Relaxed point defects in SrCaGa4O8 (P21/c)

Each is one defect in a periodic cell, named by the atoms that it adds and removes. Nearby atoms may have rearranged, and its site needn't be the most stable one. Unless it was free, the lattice is the bulk crystal's, which may come from another functional.

Sr in place of one O atom (Ca8Ga32O63Sr9, charge +3, atomic moments summing to 0.5 μB), loosely relaxed in r2SCAN:
112
Lattice="8.1509 -8.8885 0.4949 -8.1509 -8.8885 -0.4949 7.8795 0 -10.1745" pbc="T T T"
O 5.621 -14.101 -9.864
O 5.577 -5.226 -9.872
O 3.826 -10.385 -9.752
O 6.198 -8.256 -9.831
O 6.645 -11.219 -9.625
O 6.418 -2.358 -9.641
Ga 2.115 -9.764 -9.359
O 12.007 -9.435 -9.383
O 14.698 -8.265 -9.353
Ga 5.511 -9.855 -9.154
Ga 10.202 -9.564 -8.884
Ga 6.494 -12.836 -8.797
Ca 7.863 -6.979 -8.762
Ga 6.33 -3.968 -8.772
Ca 8.112 -15.785 -8.73
Ga 9.811 -12.738 -8.73
Ga 13.721 -9.718 -8.682
Sr 4.132 -6.9 -8.703
Ga 9.577 -3.865 -8.685
O 8.161 -13.502 -8.406
O 1.897 -8.159 -8.444
O 1.465 -11.145 -8.308
O 7.991 -4.675 -8.345
O 2.712 -4.956 -8.21
O 9.899 -11.076 -7.874
O 9.98 -8.015 -7.89
O 10.817 -5.055 -7.931
Sr 12.395 -7.175 -7.827
O 4.945 -9.312 -7.466
O 6.392 -15.636 -7.111
O 5.821 -12.579 -7.09
O 6.225 -6.707 -7.129
O 5.739 -3.665 -7.021
O -0.249 -9.331 -6.851
O 13.301 -9.322 -6.872
Sr 3.635 -11.248 -6.822
O 7.711 -9.202 -6.69
Ga -1.808 -8.411 -6.743
Ga 1.335 -8.411 -6.68
Ga 2.219 -14.303 -6.598
Ca -0.246 -11.59 -6.619
Sr 3.626 -2.275 -6.591
Ga 2.201 -5.375 -6.484
Ga 6.088 -8.408 -6.358
Ga 5.65 -14.187 -6.202
Ca 8.034 -11.445 -6.222
Ga 9.266 -8.356 -6.192
O 3.907 -14.892 -6.051
Ga 5.578 -5.296 -6.147
O 1.018 -6.713 -6.034
O 1.617 -12.748 -5.763
O 3.852 -5.894 -5.841
O 1.596 -3.802 -5.691
O 2.379 -9.449 -5.59
O 9.153 -6.66 -5.497
O 10.083 -9.569 -5.075
O -2.034 -8.108 -4.928
O 5.782 -8.292 -4.553
O 6.264 -13.979 -4.489
O 4.078 -11.939 -4.536
O -1.242 -11.123 -4.491
O 6.267 -5.053 -4.43
O 6.928 -11.121 -4.195
O 3.977 -2.94 -4.182
Ga 2.399 -12.522 -4.068
Ca -0.254 -6.389 -4.137
Ga 2.233 -3.591 -3.97
Ga 1.963 -9.503 -3.847
Ga -1.361 -9.415 -3.824
Ga 5.67 -12.384 -3.724
Sr 4.241 -6.696 -3.597
Ga 5.628 -3.514 -3.589
Sr 4.27 -15.474 -3.541
Ga 6.661 -9.471 -3.473
Ca 8.125 -6.125 -3.527
Ga 9.776 -9.389 -3.278
O -5.255 -8.494 -3.291
O 2.161 -14.141 -3.179
O 0.344 -8.649 -3.173
O 1.779 -11.135 -3.014
O 2.074 -5.217 -3.044
O 1.535 -2.188 -2.986
O 8.17 -8.459 -2.785
O 2.959 -8.508 -2.583
O -1.847 -6.638 -2.365
O -2.186 -9.645 -2.187
O 4.963 -12.849 -2.065
O -0.158 -13.202 -2.042
Sr -4.455 -10.796 -2.021
O -0.48 -4.197 -1.935
O 5.098 -4.028 -1.833
O 6.152 -9.72 -1.681
O 6.075 -6.652 -1.747
Ga -5.832 -7.949 -1.604
Ga -1.706 -13.893 -1.462
Ga 1.506 -13.857 -1.452
Ga 1.448 -8.149 -1.542
Ga -2.103 -4.99 -1.502
Ga 1.079 -4.943 -1.494
Ca -0.038 -10.973 -1.397
Sr 3.814 -10.765 -1.341
Ga -2.456 -8.017 -1.313
Ca -0.038 -2.055 -1.269
Ga 6.9 -8.118 -1.027
O -6.513 -9.524 -0.864
O -4.194 -7.462 -0.929
O 1.031 -15.542 -0.806
O 1.313 -6.57 -0.608
O 2.188 -12.55 -0.369
O 2.015 -3.744 -0.363
O 1.396 -9.517 -0.322
Sr 3.684 -5.482 -0.256

Sr in place of one Ga atom (Ca8Ga31O64Sr9, charge -1), loosely relaxed in r2SCAN:
112
Lattice="8.1509 -8.8885 0.4949 -8.1509 -8.8885 -0.4949 7.8795 0 -10.1745" pbc="T T T"
O 9.154 -5.81 -10.084
O 5.612 -14.05 -9.88
O 3.964 -10.051 -9.872
O 6.306 -8.221 -9.781
O 5.749 -5.17 -9.824
O 6.703 -11.18 -9.481
Ga 2.179 -9.816 -9.398
O 6.684 -2.245 -9.436
O 14.37 -8.301 -9.325
O 11.987 -10.275 -9.203
Ga 5.593 -9.8 -9.038
Ga 10.2 -9.814 -8.887
Sr 4.118 -6.868 -8.867
Ca 7.946 -15.971 -8.816
Ga 6.528 -12.882 -8.81
Ga 9.687 -4.064 -8.778
Ga 9.787 -12.852 -8.7
Ga 6.454 -3.902 -8.694
Ga 13.633 -9.817 -8.518
O 1.957 -8.178 -8.488
Sr 12.191 -6.865 -8.454
Ca 7.893 -6.83 -8.533
O 8.157 -13.665 -8.42
O 1.647 -11.211 -8.361
O 2.745 -13.836 -8.166
O 2.77 -4.954 -8.113
O 10.021 -8.195 -7.967
O 8.053 -4.487 -7.95
O 9.666 -11.222 -7.789
O 4.946 -9.384 -7.34
O -0.449 -9.163 -7.319
O 6.157 -15.593 -7.233
O 5.823 -12.605 -7.089
O 6.049 -6.713 -7.148
O 5.616 -3.691 -7.041
Ca -0.098 -11.495 -6.761
Sr 3.587 -11.388 -6.789
O 13.064 -9.331 -6.81
Ga 1.199 -8.491 -6.82
Ga -2.025 -8.344 -6.836
O 7.69 -9.204 -6.695
Sr 3.543 -2.398 -6.733
Ga 2.189 -14.352 -6.481
Ga 2.193 -5.455 -6.434
Ga 9.34 -8.486 -6.259
Ga 6.089 -8.385 -6.297
Ga 5.536 -14.212 -6.197
Ca 7.933 -11.495 -6.189
O 1.015 -6.814 -6.089
Ga 5.492 -5.292 -6.118
O 1.891 -9.834 -5.787
O 3.829 -14.78 -5.736
O 1.503 -12.826 -5.68
O 9.108 -6.778 -5.624
O 3.789 -5.82 -5.6
O 1.439 -3.955 -5.602
O 10.142 -9.699 -5.147
O -2.103 -8.04 -5.008
O -1.317 -11.014 -4.732
O 6.301 -13.928 -4.524
O 5.993 -8.068 -4.499
O 6.34 -5.038 -4.492
O 3.96 -11.951 -4.401
O 3.964 -3.016 -4.325
O 6.772 -11.043 -4.231
Ca -0.161 -6.344 -4.182
Ga 2.252 -12.58 -4.012
Ga 1.882 -9.566 -3.971
Ga -1.324 -9.352 -3.956
Ga 2.262 -3.681 -3.963
Ga 5.673 -3.471 -3.751
Ga 5.622 -12.38 -3.724
Ca 8.039 -6.394 -3.58
O 0.322 -8.598 -3.505
Sr 4.338 -15.367 -3.356
Ga 6.7 -9.395 -3.43
Ga 9.927 -9.484 -3.337
O -5.167 -8.502 -3.333
Sr 4.343 -6.597 -3.307
O 2.041 -14.189 -3.097
O 3.213 -8.731 -3.108
O 1.586 -11.175 -3.039
O 8.338 -8.649 -2.99
O 1.65 -2.244 -2.97
O 1.973 -5.253 -2.931
O -2.066 -9.587 -2.25
O -1.517 -6.584 -2.26
O 5.056 -12.953 -2.049
Sr -4.35 -10.857 -1.991
O 5.182 -3.951 -2.023
O 6.498 -6.643 -1.852
O -0.353 -3.939 -1.793
O -0.23 -13.084 -1.678
O 6.03 -9.669 -1.715
Ga -5.705 -7.904 -1.639
Ga -1.862 -13.895 -1.486
Sr 3.69 -10.813 -1.455
Ga -1.867 -4.912 -1.455
Ga 1.404 -13.858 -1.359
Ca -0.074 -10.859 -1.352
Sr 1.804 -7.665 -1.4
Ga -2.272 -7.994 -1.313
Ga 1.284 -4.598 -1.294
O -4.001 -7.301 -1.16
Ca -0.035 -1.732 -1.244
O -6.426 -9.416 -0.875
Ga 5.764 -8.032 -0.845
O 4.08 -7.38 -0.665
O 1.259 -15.519 -0.6
O 2.342 -12.692 -0.294
O 1.564 -9.741 -0.346
O 2.104 -3.294 -0.283

Ca in place of one O atom (Ca9Ga32O63Sr8, charge +2), loosely relaxed in r2SCAN:
112
Lattice="8.1509 -8.8885 0.4949 -8.1509 -8.8885 -0.4949 7.8795 0 -10.1745" pbc="T T T"
O 5.644 -14.047 -9.863
O 5.437 -5.08 -9.921
O 6.177 -8.287 -9.714
O 6.707 -11.128 -9.454
O 6.687 -2.312 -9.515
O 3.822 -10.43 -9.42
O 14.329 -8.266 -9.356
O 12.015 -10.277 -9.194
Ga 2.078 -9.721 -9.23
Ga 5.517 -9.834 -8.924
Ca 8.025 -7.101 -8.856
Ca 7.939 -15.906 -8.829
Ga 6.578 -12.849 -8.833
Ga 10.276 -9.734 -8.842
Ga 6.414 -3.996 -8.815
Ga 9.594 -3.921 -8.76
Ga 9.805 -12.814 -8.654
Sr 4.106 -6.796 -8.671
Ga 13.697 -9.842 -8.573
O 8.035 -4.832 -8.561
O 8.18 -13.635 -8.394
Sr 12.276 -6.853 -8.376
O 1.366 -11.185 -8.335
O 1.884 -8.136 -8.299
O 2.643 -13.799 -8.236
O 2.791 -4.84 -8.036
O 10.123 -8.118 -7.932
O 9.664 -11.142 -7.826
O 6.219 -15.656 -7.216
O 6.261 -6.652 -7.197
O 5.851 -12.615 -7.119
Sr 3.537 -11.688 -7.148
O 5.102 -9.44 -7.106
O 5.817 -3.713 -7.062
O 13.191 -9.402 -6.862
O -0.388 -9.202 -6.913
Ga -2.035 -8.389 -6.777
Sr 3.609 -2.41 -6.764
Ca -0.305 -11.469 -6.658
O 7.879 -9.172 -6.602
Ga 1.19 -8.343 -6.556
Ga 2.158 -14.295 -6.491
Ga 2.21 -5.373 -6.354
Ca 7.941 -11.486 -6.251
Ga 6.356 -8.244 -6.324
Ga 5.644 -14.231 -6.227
Ga 9.507 -8.399 -6.186
Ga 5.577 -5.296 -6.122
O 3.863 -14.671 -5.896
O 0.965 -6.639 -5.93
O 3.877 -5.969 -5.751
O 1.509 -12.698 -5.74
O 1.497 -3.795 -5.636
O 9.158 -6.72 -5.518
O 2.204 -9.386 -5.399
O 10.427 -9.545 -5.11
Ca 4.34 -9.699 -4.957
O -2.474 -8.184 -5.012
O -1.297 -11.034 -4.595
O 6.324 -13.922 -4.535
O 3.968 -11.862 -4.52
O 5.878 -8.12 -4.499
O 6.35 -5.028 -4.458
O 6.609 -10.913 -4.353
O 4.013 -3.121 -4.412
Ga 2.203 -12.364 -4.05
Ga 2.269 -3.564 -3.973
Ga -1.551 -9.338 -3.922
Ca -0.144 -6.22 -3.926
Ga 5.627 -12.382 -3.796
Ga 5.67 -3.453 -3.687
O 0.045 -8.496 -3.561
Sr 4.225 -15.35 -3.498
Ga 1.742 -9.157 -3.548
Ca 8.128 -6.239 -3.49
Ga 6.872 -9.333 -3.422
Ga 10.06 -9.388 -3.329
Sr 4.336 -6.269 -3.279
O -5.155 -8.424 -3.205
O 2.029 -13.987 -3.135
O 8.444 -8.519 -3.13
O 2.068 -5.193 -3.089
O 1.718 -10.967 -2.951
O 1.701 -2.139 -2.958
O -1.951 -6.659 -2.322
O -2.174 -9.664 -2.166
O 5.055 -12.898 -2.131
O 5.106 -4.017 -2
O -0.334 -4.276 -1.921
Sr -4.385 -10.925 -1.761
O 6.022 -9.667 -1.805
O 6.463 -6.611 -1.849
O -0.243 -12.995 -1.712
Ga -1.839 -13.858 -1.463
Ga -5.796 -7.954 -1.536
Ga -1.989 -4.986 -1.51
Ga 1.385 -13.802 -1.373
Ga 1.302 -4.993 -1.397
Sr 3.767 -11.042 -1.268
Ca -0.082 -10.731 -1.315
Ga 2.317 -8.025 -1.345
Ga -2.446 -8.064 -1.247
Ca 0.087 -2.036 -1.228
Ga 5.81 -8.053 -0.897
O -6.491 -9.503 -0.756
O 4.027 -7.506 -0.785
O 1.187 -15.49 -0.672
O -4.176 -7.704 -0.71
O 1.228 -6.67 -0.685
O 2.017 -3.629 -0.374
O 2.299 -12.669 -0.263
O 1.672 -9.495 -0.347

Ca in place of one O atom (Ca9Ga32O63Sr8, charge +4), loosely relaxed in r2SCAN:
112
Lattice="8.1509 -8.8885 0.4949 -8.1509 -8.8885 -0.4949 7.8795 0 -10.1745" pbc="T T T"
O 5.434 -14.091 -9.867
O 3.827 -9.97 -9.934
O 6.196 -8.243 -9.812
O 5.811 -5.284 -9.821
O 6.407 -2.299 -9.676
O 6.512 -11.234 -9.58
O 11.943 -9.558 -9.471
O 14.493 -8.15 -9.463
Ga 2.093 -9.698 -9.343
Ga 5.48 -9.806 -9.087
Ga 10.105 -9.586 -8.904
Ga 6.376 -12.888 -8.806
Ca 7.822 -6.834 -8.818
Ga 6.44 -3.9 -8.784
Ga 9.686 -12.805 -8.712
Ga 13.701 -9.672 -8.675
Sr 4.119 -6.856 -8.724
Ga 9.762 -3.878 -8.675
Ca 8.002 -15.895 -8.644
O 8.053 -13.619 -8.546
O 1.89 -8.095 -8.416
O 1.629 -11.119 -8.291
O 8.096 -4.54 -8.252
O 2.662 -4.937 -8.199
O 2.73 -13.792 -8.142
O 9.777 -11.111 -7.932
O 9.938 -8.035 -7.927
Sr 12.283 -6.863 -7.916
O 4.918 -9.337 -7.383
O 6.289 -15.605 -7.115
O -0.329 -9.241 -7.098
O 6.218 -6.702 -7.149
O 5.729 -3.612 -7.087
O 5.827 -12.592 -7.045
O 13.189 -9.258 -6.935
Ga -1.917 -8.392 -6.77
Ca -0.187 -11.528 -6.69
Sr 3.635 -11.29 -6.665
Ga 1.268 -8.4 -6.674
Sr 3.577 -2.286 -6.7
O 7.681 -9.203 -6.568
Ga 2.175 -5.383 -6.478
Ga 2.202 -14.269 -6.429
Ga 6.067 -8.367 -6.313
Ca 7.952 -11.433 -6.171
Ga 9.266 -8.35 -6.204
Ga 5.584 -5.247 -6.232
Ga 5.634 -14.189 -6.127
O 1.004 -6.714 -5.985
O 3.89 -14.821 -5.858
O 3.861 -5.866 -5.9
O 1.539 -3.806 -5.715
O 1.547 -12.721 -5.623
O 2.213 -9.519 -5.561
O 9.139 -6.672 -5.479
O 10.122 -9.56 -5.107
O -2.037 -8.074 -4.954
O -1.204 -11.013 -4.559
O 5.797 -8.179 -4.489
O 6.292 -4.961 -4.543
O 6.301 -13.918 -4.443
O 3.981 -2.918 -4.333
O 4.004 -11.857 -4.25
O 6.896 -11.054 -4.114
Ca -0.153 -6.236 -4.027
Ga 2.246 -3.558 -4.027
Ga 2.295 -12.522 -3.948
Ga 1.984 -9.515 -3.787
Ga -1.356 -9.33 -3.816
Ga 5.685 -12.359 -3.651
Ga 5.658 -3.406 -3.724
Sr 4.26 -6.409 -3.627
Ca 8.036 -6.091 -3.594
Sr 4.3 -15.43 -3.412
Ga 6.703 -9.373 -3.44
Ga 9.894 -9.392 -3.306
O -5.16 -8.551 -3.258
O 0.386 -8.599 -3.158
O 2.056 -14.158 -3.094
O 2.118 -5.207 -3.146
O 1.579 -2.179 -3.004
O 1.686 -11.115 -2.91
O 8.297 -8.432 -2.827
O 3.012 -8.483 -2.523
O -1.777 -6.752 -2.34
O -2.179 -9.666 -2.193
O 5.062 -4.059 -2.071
O 5.161 -12.933 -1.961
Sr -4.432 -10.972 -1.968
O -0.339 -13.214 -1.891
O -0.242 -4.393 -1.946
O 6.255 -6.711 -1.778
O 6.285 -9.545 -1.615
Ga -5.765 -8.019 -1.595
Ga -1.989 -13.9 -1.454
Ga 1.396 -8.188 -1.535
Ga -1.87 -5.113 -1.463
Ga 1.268 -13.966 -1.416
Ca -0.22 -10.974 -1.378
Ga 1.42 -4.994 -1.431
Sr 3.676 -11.2 -1.289
Ga -2.52 -8.072 -1.275
Ca 0.006 -2.204 -1.299
Ga 7.463 -7.987 -1.021
O -4.209 -7.262 -1.017
O 0.856 -15.763 -0.919
Ca 4.653 -8.122 -0.924
O -6.658 -9.464 -0.824
O 1.376 -6.646 -0.601
O 1.36 -9.597 -0.368
O 2.175 -12.816 -0.338
O 2.053 -3.658 -0.329

Ca in place of one O atom (Ca9Ga32O63Sr8, charge +3, atomic moments summing to 0.5 μB), loosely relaxed in r2SCAN:
112
Lattice="8.1509 -8.8885 0.4949 -8.1509 -8.8885 -0.4949 7.8795 0 -10.1745" pbc="T T T"
O 5.442 -14.084 -9.855
O 3.84 -9.979 -9.93
O 6.205 -8.245 -9.809
O 5.82 -5.288 -9.818
O 6.419 -2.301 -9.668
O 6.536 -11.232 -9.568
O 11.938 -9.583 -9.472
O 14.462 -8.145 -9.451
Ga 2.104 -9.701 -9.341
Ga 5.492 -9.81 -9.085
Ga 10.102 -9.587 -8.907
Ga 6.388 -12.888 -8.797
Ca 7.829 -6.836 -8.811
Ga 6.447 -3.904 -8.779
Ga 9.692 -12.799 -8.711
Ga 13.694 -9.678 -8.67
Sr 4.121 -6.86 -8.73
Ga 9.769 -3.878 -8.677
Ca 7.994 -15.897 -8.65
O 8.063 -13.62 -8.522
O 1.892 -8.093 -8.417
O 1.635 -11.119 -8.285
O 2.676 -4.93 -8.202
O 8.104 -4.538 -8.239
O 2.738 -13.786 -8.138
O 9.769 -11.107 -7.92
O 9.937 -8.034 -7.928
Sr 12.28 -6.861 -7.926
O 4.917 -9.339 -7.385
O 6.213 -6.702 -7.153
O 6.284 -15.605 -7.117
O -0.335 -9.238 -7.106
O 5.732 -3.616 -7.083
O 5.832 -12.588 -7.036
O 13.177 -9.262 -6.927
Ga -1.927 -8.392 -6.769
Ca -0.185 -11.526 -6.696
Sr 3.637 -11.292 -6.664
Ga 1.264 -8.4 -6.676
Sr 3.577 -2.289 -6.705
O 7.679 -9.2 -6.575
Ga 2.174 -5.382 -6.484
Ga 2.201 -14.269 -6.429
Ga 6.063 -8.367 -6.314
Ca 7.952 -11.432 -6.177
Ga 9.267 -8.349 -6.204
Ga 5.58 -5.25 -6.228
Ga 5.633 -14.19 -6.124
O 0.998 -6.71 -5.993
O 3.887 -14.819 -5.85
O 3.856 -5.869 -5.898
O 1.536 -3.804 -5.721
O 1.545 -12.718 -5.628
O 2.215 -9.521 -5.569
O 9.131 -6.668 -5.483
O 10.135 -9.559 -5.117
O -2.049 -8.078 -4.953
O -1.208 -11.02 -4.576
O 5.775 -8.182 -4.497
O 6.287 -4.973 -4.538
O 6.301 -13.924 -4.439
O 4.003 -11.864 -4.252
O 3.979 -2.925 -4.339
O 6.892 -11.057 -4.126
Ca -0.148 -6.24 -4.025
Ga 2.242 -3.559 -4.03
Ga 2.29 -12.522 -3.949
Ga 1.984 -9.507 -3.79
Ga -1.346 -9.337 -3.827
Ga 5.656 -3.412 -3.723
Ga 5.686 -12.361 -3.649
Sr 4.251 -6.412 -3.619
Ca 8.033 -6.098 -3.585
Sr 4.299 -15.43 -3.405
Ga 6.69 -9.374 -3.446
Ga 9.886 -9.389 -3.316
O -5.165 -8.552 -3.259
O 0.384 -8.591 -3.175
O 2.107 -5.208 -3.152
O 2.052 -14.159 -3.096
O 1.579 -2.177 -3.008
O 1.682 -11.113 -2.915
O 8.289 -8.43 -2.867
O 3.014 -8.484 -2.52
O -1.769 -6.749 -2.341
O -2.169 -9.672 -2.197
O 5.061 -4.054 -2.068
O 5.156 -12.938 -1.96
Sr -4.433 -10.964 -1.973
O -0.343 -13.218 -1.89
O -0.241 -4.385 -1.944
O 6.251 -6.717 -1.782
O 6.272 -9.559 -1.623
Ga -5.764 -8.013 -1.591
Ga -1.997 -13.91 -1.451
Ga 1.39 -8.171 -1.53
Ga -1.866 -5.111 -1.462
Ga 1.272 -13.962 -1.408
Ca -0.212 -10.979 -1.377
Ga 1.424 -4.99 -1.426
Sr 3.678 -11.187 -1.305
Ga -2.503 -8.076 -1.279
Ca 0.008 -2.196 -1.298
Ga 7.464 -7.997 -1.016
O -4.193 -7.268 -1.021
O 0.869 -15.751 -0.895
Ca 4.651 -8.125 -0.916
O -6.639 -9.473 -0.821
O 1.371 -6.631 -0.578
O 1.357 -9.595 -0.37
O 2.168 -12.787 -0.339
O 2.051 -3.642 -0.33

Ca in place of one Ga atom (Ca9Ga31O64Sr8, charge -1), loosely relaxed in r2SCAN:
112
Lattice="8.1509 -8.8885 0.4949 -8.1509 -8.8885 -0.4949 7.8795 0 -10.1745" pbc="T T T"
O 5.694 -14.088 -9.857
O 5.655 -5.11 -9.861
O 6.209 -8.231 -9.771
O 3.899 -10.275 -9.708
O 6.701 -11.156 -9.497
O 6.717 -2.245 -9.462
Ga 2.157 -9.737 -9.351
O 14.374 -8.29 -9.319
O 12.01 -10.292 -9.192
Ga 5.555 -9.812 -9.024
Ga 10.234 -9.779 -8.887
Ca 7.912 -15.896 -8.845
Ga 6.547 -12.849 -8.809
Sr 4.137 -6.818 -8.795
Ga 9.802 -12.815 -8.696
Ca 7.911 -6.923 -8.663
Ga 6.479 -3.914 -8.739
Ga 9.708 -3.899 -8.689
Ga 13.663 -9.822 -8.526
O 1.93 -8.115 -8.461
O 8.174 -13.62 -8.389
Sr 12.245 -6.866 -8.384
O 1.553 -11.125 -8.32
O 2.741 -13.805 -8.194
O 2.781 -4.897 -8.093
O 8.092 -4.585 -8.122
O 10.052 -8.164 -7.959
O 9.676 -11.182 -7.797
O 4.964 -9.337 -7.319
O 6.204 -15.586 -7.213
O -0.442 -9.174 -7.238
O 6.133 -6.682 -7.155
O 5.825 -12.578 -7.098
O 5.716 -3.669 -7.044
Sr 3.595 -11.327 -6.8
O 13.089 -9.323 -6.821
Ga 1.187 -8.443 -6.776
Ga -2.021 -8.336 -6.816
Ca -0.156 -11.472 -6.704
O 7.724 -9.197 -6.668
Sr 3.567 -2.405 -6.743
Ga 2.202 -14.333 -6.493
Ga 2.204 -5.429 -6.417
Ga 9.368 -8.461 -6.25
Ga 6.133 -8.346 -6.298
Ga 5.57 -14.187 -6.202
Ca 7.95 -11.484 -6.186
Ga 5.548 -5.275 -6.12
O 1.025 -6.777 -6.022
O 3.859 -14.805 -5.812
O 1.927 -9.777 -5.762
O 1.512 -12.795 -5.713
O 3.839 -5.852 -5.675
O 9.157 -6.768 -5.571
O 1.482 -3.903 -5.616
O 10.199 -9.667 -5.146
O -2.126 -8.051 -4.991
O -1.302 -11.008 -4.678
O 6.325 -13.918 -4.529
O 3.968 -11.992 -4.462
O 6.017 -8.035 -4.496
O 6.367 -5.015 -4.481
O 3.993 -3.045 -4.347
O 6.77 -11.025 -4.232
Ca -0.151 -6.331 -4.082
Ga 2.252 -12.564 -4.031
Ga 2.279 -3.667 -3.956
Ga 1.878 -9.536 -3.946
Ga -1.347 -9.337 -3.915
Ga 5.626 -12.373 -3.74
Ga 5.683 -3.466 -3.714
Ca 8.037 -6.407 -3.564
Sr 4.308 -15.366 -3.407
Ga 6.694 -9.378 -3.429
O 0.31 -8.605 -3.432
Ga 9.947 -9.476 -3.343
O -5.173 -8.484 -3.32
Sr 4.329 -6.562 -3.334
O 2.031 -14.173 -3.117
O 3.232 -8.716 -3.099
O 1.619 -11.164 -3.037
O 8.345 -8.668 -2.971
O 1.995 -5.262 -2.996
O 1.691 -2.228 -2.958
O -1.738 -6.577 -2.338
O -2.112 -9.596 -2.223
O 5.02 -12.91 -2.072
O 5.172 -3.962 -1.997
Sr -4.379 -10.915 -1.904
O 6.471 -6.639 -1.852
O -0.382 -3.979 -1.894
O -0.23 -13.059 -1.699
O 6.02 -9.659 -1.713
Ga -5.749 -7.93 -1.634
Ga -1.847 -13.894 -1.476
Ga -1.916 -4.907 -1.488
Ga 1.4 -13.848 -1.376
Ca -0.059 -10.813 -1.359
Sr 3.703 -10.834 -1.438
Ca 2.022 -7.814 -1.393
Ga -2.333 -7.987 -1.309
Ga 1.195 -4.776 -1.341
Ca -0.038 -1.779 -1.304
O -4.083 -7.423 -1.007
O -6.428 -9.474 -0.859
Ga 5.753 -8.026 -0.834
O 1.213 -15.524 -0.646
O 4.072 -7.381 -0.598
O 0.863 -6.247 -0.375
O 2.331 -12.69 -0.299
O 1.594 -9.702 -0.348
O 2.084 -3.54 -0.293

Ga in place of one O atom (Ca8Ga33O63Sr8, charge +1), loosely relaxed in r2SCAN:
112
Lattice="8.1509 -8.8885 0.4949 -8.1509 -8.8885 -0.4949 7.8795 0 -10.1745" pbc="T T T"
O 5.676 -14.099 -9.885
O 5.513 -5.116 -9.913
O 6.204 -8.294 -9.804
O 3.805 -10.405 -9.596
O 6.68 -11.18 -9.534
O 6.698 -2.322 -9.487
Ga 2.08 -9.726 -9.284
O 14.323 -8.257 -9.318
O 12.009 -10.272 -9.137
Ga 5.504 -9.854 -9.068
Ca 7.951 -15.894 -8.83
Ga 6.553 -12.87 -8.838
Ga 10.259 -9.721 -8.799
Ca 7.989 -7.079 -8.774
Ga 6.442 -4.007 -8.79
Ga 9.807 -12.805 -8.672
Sr 4.119 -6.835 -8.727
Ga 9.65 -3.897 -8.73
Ga 13.708 -9.848 -8.555
O 8.179 -13.628 -8.419
Sr 12.253 -6.848 -8.392
O 8.076 -4.781 -8.417
O 1.402 -11.149 -8.32
O 1.909 -8.154 -8.312
O 2.727 -13.739 -8.222
O 2.792 -4.871 -8.081
O 10.1 -8.103 -7.9
O 9.667 -11.156 -7.809
O 5.02 -9.445 -7.317
O 5.134 -0.571 -7.312
O 6.228 -15.654 -7.211
O 6.196 -6.725 -7.184
O 5.849 -12.615 -7.124
O 5.79 -3.746 -7.05
Sr 3.592 -11.463 -7.039
O -0.313 -9.214 -6.829
Ga -1.967 -8.385 -6.77
Ca -0.314 -11.496 -6.702
Sr 3.612 -2.385 -6.735
O 7.812 -9.158 -6.621
Ga 2.195 -14.231 -6.501
Ga 1.294 -8.376 -6.53
Ga 6.181 -8.387 -6.366
Ga 2.215 -5.369 -6.39
Ga 5.617 -14.225 -6.228
Ca 7.951 -11.474 -6.244
Ga 9.417 -8.353 -6.162
Ga 5.568 -5.343 -6.131
O 0.997 -6.658 -5.965
O 3.859 -14.696 -5.869
O 1.532 -12.639 -5.734
O 3.852 -5.911 -5.711
O 1.509 -3.804 -5.651
O 9.149 -6.637 -5.551
O 2.413 -9.344 -5.344
O 10.375 -9.532 -5.148
O -2.507 -8.224 -5.03
O 4.012 -11.793 -4.562
O -1.313 -11.104 -4.627
O 5.695 -8.331 -4.573
O 6.295 -13.949 -4.53
O 6.309 -5.093 -4.449
O 3.976 -3.031 -4.339
O 6.87 -11.075 -4.232
Ga 4.081 -9.645 -4.211
Ga 2.232 -12.325 -4.048
Ga -1.545 -9.391 -3.989
Ca -0.134 -6.223 -3.974
Ga 2.235 -3.562 -3.971
Ga 5.657 -12.369 -3.791
O 0.042 -8.51 -3.741
Ga 5.635 -3.507 -3.7
Sr 4.237 -15.37 -3.501
Ca 8.148 -6.202 -3.492
Ga 6.801 -9.412 -3.449
Ga 9.968 -9.383 -3.373
Ga 1.741 -9.104 -3.441
O 8.357 -8.483 -3.326
O -5.239 -8.412 -3.26
Sr 4.295 -6.386 -3.285
O 2.072 -13.956 -3.146
O 2.055 -5.186 -3.067
O 1.638 -2.125 -2.981
O 1.668 -10.962 -2.943
O -1.891 -6.637 -2.362
O -2.163 -9.664 -2.22
O 5.048 -12.875 -2.124
O 5.086 -4.054 -2.002
Sr -4.412 -10.931 -1.867
O 6.446 -6.646 -1.869
O -0.33 -4.262 -1.897
O -0.246 -13.025 -1.779
O 6.24 -9.708 -1.689
Ga -5.802 -7.931 -1.571
Ga -1.839 -13.886 -1.49
Ga -1.984 -4.977 -1.52
Ga 1.401 -13.776 -1.395
Ga 1.301 -4.967 -1.365
Sr 3.8 -10.954 -1.259
Ca -0.077 -10.759 -1.324
Ga -2.421 -8.052 -1.32
Ga 2.227 -7.993 -1.286
Ca 0.051 -2.026 -1.236
Ga 5.838 -8.085 -0.883
O -6.524 -9.457 -0.785
O -4.152 -7.597 -0.835
O 4.022 -7.622 -0.786
O 1.184 -15.463 -0.694
O 1.276 -6.581 -0.521
O 2.011 -3.592 -0.353
O 2.292 -12.627 -0.282
O 1.628 -9.496 -0.287
